Relaxed structures: Pb(111) on CaO(001) (rock salt structure)

The metal film is strained to fit the substrate, and the learned potential PET-MAD placed it. DFT then relaxed the substrate's upper half and the film's two nearest planes, with the rest of the film rigid.

The interface (44 Ca, 44 O and 48 Pb atoms), relaxed in r2SCAN+rVV10:
136
Lattice="3.3798 10.1394 0 -10.1394 6.7596 0 0 0 30.3263" pbc="T T F"
O 0 -0.001 5.522
Ca -1.69 1.689 5.5
O -3.38 3.379 5.522
O 0 3.379 5.522
Ca -5.07 5.069 5.5
Ca -1.69 5.069 5.5
Ca 1.69 5.069 5.5
O -6.76 6.759 5.522
O -3.38 6.759 5.522
O 0 6.759 5.522
Ca -8.45 8.449 5.5
Ca -5.07 8.449 5.5
Ca -1.69 8.449 5.5
Ca 1.69 8.449 5.5
O -6.76 10.139 5.522
O -3.38 10.139 5.522
O 0 10.139 5.522
Ca -5.07 11.829 5.5
Ca -1.69 11.829 5.5
O -6.76 13.518 5.522
O -3.38 13.519 5.522
Ca -5.07 15.209 5.5
Ca 0 0 7.859
O -1.69 1.69 7.859
Ca -3.38 3.38 7.859
Ca 0 3.38 7.859
O -5.07 5.07 7.859
O -1.69 5.07 7.859
O 1.69 5.07 7.859
Ca -6.76 6.76 7.859
Ca -3.38 6.76 7.859
Ca 0 6.76 7.859
O -8.45 8.45 7.859
O -5.07 8.45 7.859
O -1.69 8.45 7.859
O 1.69 8.45 7.859
Ca -6.76 10.139 7.859
Ca -3.38 10.139 7.859
Ca 0 10.139 7.859
O -5.07 11.829 7.859
O -1.69 11.829 7.859
Ca -6.76 13.519 7.859
Ca -3.38 13.519 7.859
O -5.07 15.209 7.859
Ca -5.062 5.083 10.25
Ca -1.679 5.077 10.243
Ca -8.456 8.446 10.248
Ca 1.692 8.453 10.247
Ca -1.681 1.693 10.255
O -3.392 3.372 10.276
O 0.003 3.382 10.261
Ca 1.687 5.07 10.253
O -6.756 6.76 10.264
O -3.378 6.768 10.264
O 0.005 6.766 10.26
Ca -5.074 8.442 10.254
Ca -1.682 8.444 10.253
O 3.379 10.138 10.261
O -6.74 10.151 10.281
O -3.376 10.169 10.305
O -0.015 10.156 10.284
Ca -5.073 11.83 10.261
Ca -1.679 11.835 10.26
O -6.742 13.506 10.282
O -3.377 13.493 10.298
Ca -5.074 15.221 10.252
Ca 0.003 0.009 12.65
O -1.691 1.7 12.569
Ca -3.314 3.437 12.628
Ca 0.005 3.384 12.644
O -5.059 5.075 12.563
O -1.679 5.083 12.552
Ca -3.371 6.757 12.649
Ca 0.002 6.756 12.641
O -8.452 8.444 12.562
O -5.075 8.453 12.58
O -1.689 8.462 12.573
O 1.692 8.453 12.559
Ca -6.811 10.098 12.634
Ca -3.372 10.063 12.64
O -8.438 11.824 12.57
Ca -6.802 13.555 12.645
Ca -3.377 13.611 12.632
O -5.066 15.208 12.563
Ca -6.764 6.765 12.651
Ca 0.048 10.111 12.651
O -5.056 11.82 12.803
O -1.682 11.856 12.815
Pb -4.979 11.683 15.249
Pb -1.625 12.114 15.254
Pb -5.85 8.287 15.893
Pb -2.535 8.99 15.914
Pb -8.26 10.715 15.925
Pb -1.585 2.996 15.952
Pb -3.855 5.479 15.972
Pb -3.784 14.851 15.959
Pb -0.43 6.391 16.09
Pb -9.243 7.389 16.072
Pb 0.85 9.892 16.077
Pb -7.151 14.078 16.071
Pb -5.257 4.155 18.645
Pb -2.955 10.967 18.649
Pb 0.424 2.547 18.748
Pb -1.891 5.006 18.668
Pb 1.567 5.855 18.69
Pb -4.042 7.619 18.665
Pb -0.681 8.46 18.703
Pb -6.308 10.12 18.683
Pb 0.403 11.819 18.73
Pb -5.19 13.439 18.662
Pb -7.383 6.768 18.75
Pb 2.761 9.302 18.779
Pb -0.956 1.145 21.661
Pb -3.209 3.68 21.661
Pb 0.171 4.525 21.661
Pb -5.462 6.215 21.661
Pb -2.083 7.059 21.661
Pb 1.297 7.904 21.661
Pb -7.716 8.749 21.661
Pb -4.336 9.594 21.661
Pb -0.956 10.439 21.661
Pb -6.589 12.129 21.661
Pb -3.209 12.974 21.661
Pb -5.462 15.509 21.661
Pb -1.332 3.116 24.521
Pb -6.965 4.806 24.521
Pb -3.585 5.651 24.521
Pb -0.205 6.496 24.521
Pb -9.218 7.341 24.521
Pb -5.838 8.186 24.521
Pb -2.458 9.031 24.521
Pb 0.922 9.876 24.521
Pb -8.091 10.721 24.521
Pb -4.711 11.566 24.521
Pb -1.332 12.411 24.521
Pb -6.964 14.101 24.521

The strained film alone (48 Pb atoms), relaxed in r2SCAN+rVV10:
48
Lattice="3.3798 10.1394 0 -10.1394 6.7596 0 0 0 30.3263" pbc="T T F"
Pb -1.485 3.056 15.95
Pb -7.093 4.745 15.944
Pb -5.976 8.144 15.946
Pb -2.604 8.985 15.949
Pb -4.839 11.48 15.932
Pb -1.478 12.356 15.883
Pb -3.724 5.605 15.95
Pb -0.349 6.441 15.965
Pb -9.36 7.286 15.951
Pb 0.795 9.814 15.954
Pb -8.261 10.654 15.956
Pb -7.094 14.039 15.971
Pb -5.192 4.178 18.643
Pb 0.433 2.491 18.676
Pb -1.815 5.034 18.666
Pb 1.563 5.878 18.677
Pb -7.443 6.726 18.665
Pb -4.071 7.572 18.679
Pb -0.693 8.423 18.68
Pb 2.69 9.263 18.682
Pb -6.324 10.106 18.675
Pb -2.958 10.954 18.657
Pb 0.42 11.789 18.654
Pb -5.189 13.481 18.671
Pb -0.956 1.145 21.661
Pb -3.209 3.68 21.661
Pb 0.171 4.525 21.661
Pb -5.462 6.215 21.661
Pb -2.083 7.059 21.661
Pb 1.297 7.904 21.661
Pb -7.716 8.749 21.661
Pb -4.336 9.594 21.661
Pb -0.956 10.439 21.661
Pb -6.589 12.129 21.661
Pb -3.209 12.974 21.661
Pb -5.462 15.509 21.661
Pb -1.332 3.116 24.521
Pb -6.965 4.806 24.521
Pb -3.585 5.651 24.521
Pb -0.205 6.496 24.521
Pb -9.218 7.341 24.521
Pb -5.838 8.186 24.521
Pb -2.458 9.031 24.521
Pb 0.922 9.876 24.521
Pb -8.091 10.721 24.521
Pb -4.711 11.566 24.521
Pb -1.332 12.411 24.521
Pb -6.964 14.101 24.521

The substrate's slab alone (44 Ca and 44 O atoms), relaxed in r2SCAN+rVV10:
88
Lattice="3.3798 10.1394 0 -10.1394 6.7596 0 0 0 30.3263" pbc="T T F"
O 0 -0.001 5.522
Ca -1.69 1.689 5.5
O -3.38 3.379 5.522
O 0 3.379 5.522
Ca -5.07 5.069 5.5
Ca -1.69 5.069 5.5
Ca 1.69 5.069 5.5
O -6.76 6.759 5.522
O -3.38 6.759 5.522
O 0 6.759 5.522
Ca -8.45 8.449 5.5
Ca -5.07 8.449 5.5
Ca -1.69 8.449 5.5
Ca 1.69 8.449 5.5
O -6.76 10.139 5.522
O -3.38 10.139 5.522
O 0 10.139 5.522
Ca -5.07 11.829 5.5
Ca -1.69 11.829 5.5
O -6.76 13.518 5.522
O -3.38 13.519 5.522
Ca -5.07 15.209 5.5
Ca 0 0 7.859
O -1.69 1.69 7.859
Ca -3.38 3.38 7.859
Ca 0 3.38 7.859
O -5.07 5.07 7.859
O -1.69 5.07 7.859
O 1.69 5.07 7.859
Ca -6.76 6.76 7.859
Ca -3.38 6.76 7.859
Ca 0 6.76 7.859
O -8.45 8.45 7.859
O -5.07 8.45 7.859
O -1.69 8.45 7.859
O 1.69 8.45 7.859
Ca -6.76 10.139 7.859
Ca -3.38 10.139 7.859
Ca 0 10.139 7.859
O -5.07 11.829 7.859
O -1.69 11.829 7.859
Ca -6.76 13.519 7.859
Ca -3.38 13.519 7.859
O -5.07 15.209 7.859
O 0 0 10.268
Ca -1.69 1.69 10.257
O -3.38 3.38 10.268
O 0 3.38 10.268
Ca -5.07 5.07 10.257
Ca -1.69 5.07 10.257
Ca 1.69 5.07 10.257
O -6.76 6.76 10.268
O -3.38 6.76 10.268
O 0 6.76 10.268
Ca -8.45 8.449 10.257
Ca -5.07 8.449 10.257
Ca -1.69 8.449 10.257
Ca 1.69 8.449 10.257
O -6.76 10.139 10.268
O -3.38 10.139 10.268
O 0 10.139 10.268
Ca -5.07 11.829 10.257
Ca -1.69 11.829 10.257
O -6.76 13.519 10.268
O -3.38 13.519 10.268
Ca -5.07 15.209 10.257
Ca 0 0 12.619
O -1.69 1.69 12.596
Ca -3.38 3.38 12.619
Ca 0 3.38 12.619
O -5.07 5.069 12.596
O -1.69 5.07 12.596
O 1.69 5.07 12.596
Ca -6.76 6.759 12.619
Ca -3.38 6.759 12.619
Ca 0 6.759 12.619
O -8.45 8.449 12.596
O -5.07 8.449 12.596
O -1.69 8.449 12.596
O 1.69 8.449 12.596
Ca -6.76 10.139 12.619
Ca -3.38 10.139 12.619
Ca 0 10.139 12.619
O -5.07 11.829 12.596
O -1.69 11.829 12.596
Ca -6.76 13.519 12.619
Ca -3.38 13.519 12.619
O -5.07 15.209 12.596

The strained film alone (48 Pb atoms), relaxed in r2SCAN+rVV10:
48
Lattice="3.3798 10.1394 0 -10.1394 6.7596 0 0 0 30.3263" pbc="T T F"
Pb -1.646 3.066 14.845
Pb -3.9 5.601 14.845
Pb -0.52 6.446 14.845
Pb -9.533 7.291 14.845
Pb -6.153 8.136 14.845
Pb -2.773 8.981 14.845
Pb 0.607 9.826 14.845
Pb -8.406 10.671 14.845
Pb -5.026 11.516 14.845
Pb -1.646 12.361 14.845
Pb -7.279 14.05 14.845
Pb -3.9 14.895 14.845
Pb 0.24 2.494 17.575
Pb -5.393 4.184 17.575
Pb -2.013 5.029 17.575
Pb 1.366 5.874 17.575
Pb -7.646 6.719 17.575
Pb -4.267 7.564 17.575
Pb -0.887 8.409 17.575
Pb 2.493 9.254 17.575
Pb -6.52 10.099 17.575
Pb -3.14 10.944 17.575
Pb 0.24 11.789 17.575
Pb -5.393 13.479 17.575
Pb -1.164 1.127 20.584
Pb -3.418 3.662 20.584
Pb -0.038 4.507 20.584
Pb -5.671 6.197 20.584
Pb -2.291 7.042 20.584
Pb 1.089 7.887 20.584
Pb -7.924 8.732 20.584
Pb -4.544 9.577 20.584
Pb -1.164 10.422 20.584
Pb -6.797 12.112 20.584
Pb -3.418 12.956 20.584
Pb -5.671 15.491 20.584
Pb -1.54 3.099 23.444
Pb -7.173 4.789 23.444
Pb -3.793 5.634 23.444
Pb -0.413 6.479 23.444
Pb -9.426 7.324 23.444
Pb -6.046 8.168 23.444
Pb -2.667 9.013 23.444
Pb 0.713 9.858 23.444
Pb -8.3 10.703 23.444
Pb -4.92 11.548 23.444
Pb -1.54 12.393 23.444
Pb -7.173 14.083 23.444
